Relaxed structures: Pbam Ru5Si3(100) on R-3c Al2O3(0001)

2 cells of Ru5Si3(100) on 4 of Al2O3(0001), with [001] along [10-10]; the film is strained by +2.4% and −2.8% in the plane and +0.6% along its normal. The learned potential PET-MAD placed the film on the substrate, for up to three pairs of terminations. DFT then relaxed up to 6 Å on each side of the interface, with the rest of the substrate held and the rest of the film rigid, and the same atoms of each slab alone.

The strained slab of Pbam Ru5Si3(100) alone (50 Ru and 30 Si atoms), relaxed in r2SCAN+rVV10:
80
Lattice="0 8.2256 0 -9.4981 0 0 0 0 25.6" pbc="T T F"
Si -0.406 0.531 6.923
Ru -6.28 2.584 6.876
Si -0.407 4.642 6.923
Ru -6.285 6.696 6.886
Ru -2.983 0.529 7.027
Ru -2.984 4.643 7.028
Ru -1.637 2.587 7.676
Ru -1.642 6.699 7.678
Ru -7.689 0.527 7.842
Si -5.236 0.535 7.757
Ru -7.69 4.645 7.839
Si -5.236 4.631 7.759
Si -8.948 2.587 8.507
Si -8.955 6.7 8.518
Ru -4.208 6.696 8.65
Ru -4.2 2.583 8.652
Si -2.969 0.525 9.372
Ru -0.503 0.532 9.397
Ru -6.768 2.587 9.38
Si -2.969 4.645 9.372
Ru -0.502 4.643 9.396
Ru -6.769 6.698 9.384
Ru -5.293 0.527 10.245
Ru -5.292 4.64 10.246
Ru -2.033 2.588 10.317
Ru -2.032 6.7 10.317
Si -7.728 0.531 10.452
Si -7.728 4.643 10.452
Ru -8.938 2.589 11.15
Ru -8.938 6.702 11.15
Si -4.202 2.588 11.181
Si -4.2 6.701 11.182
Si -0.732 0.523 11.857
Si -0.732 4.635 11.857
Ru -3.17 0.535 12.025
Ru -6.372 2.569 11.977
Ru -3.17 4.648 12.025
Ru -6.372 6.681 11.977
Ru -7.925 0.533 12.894
Ru -1.622 2.571 12.939
Ru -7.925 4.646 12.894
Ru -1.622 6.684 12.939
Si -5.49 0.525 13.099
Si -5.49 4.638 13.099
Si -8.966 2.589 13.776
Ru -4.217 2.589 13.772
Si -8.966 6.702 13.776
Ru -4.217 6.701 13.772
Si -2.969 0.531 14.458
Si -2.969 4.644 14.458
Ru -0.565 0.529 14.58
Ru -6.792 2.59 14.6
Ru -0.565 4.641 14.58
Ru -6.792 6.702 14.6
Si -7.701 0.531 15.617
Ru -5.22 0.531 15.584
Ru -2.079 2.588 15.571
Si -7.701 4.644 15.617
Ru -5.22 4.644 15.584
Ru -2.079 6.701 15.571
Ru -8.974 2.584 16.246
Ru -8.974 6.697 16.246
Si -4.271 2.588 16.352
Si -4.271 6.701 16.352
Si -0.773 0.531 16.944
Si -0.773 4.644 16.944
Ru -6.482 2.583 17.258
Ru -6.482 6.695 17.258
Ru -3.091 0.534 17.392
Ru -3.091 4.647 17.392
Ru -8.1 0.525 18.012
Ru -8.1 4.638 18.012
Ru -1.556 2.593 18.141
Ru -1.556 6.706 18.141
Si -5.513 0.526 18.152
Si -5.513 4.639 18.152
Ru -4.1 2.589 18.687
Ru -4.1 6.702 18.687
Si -8.774 2.581 18.784
Si -8.774 6.694 18.784
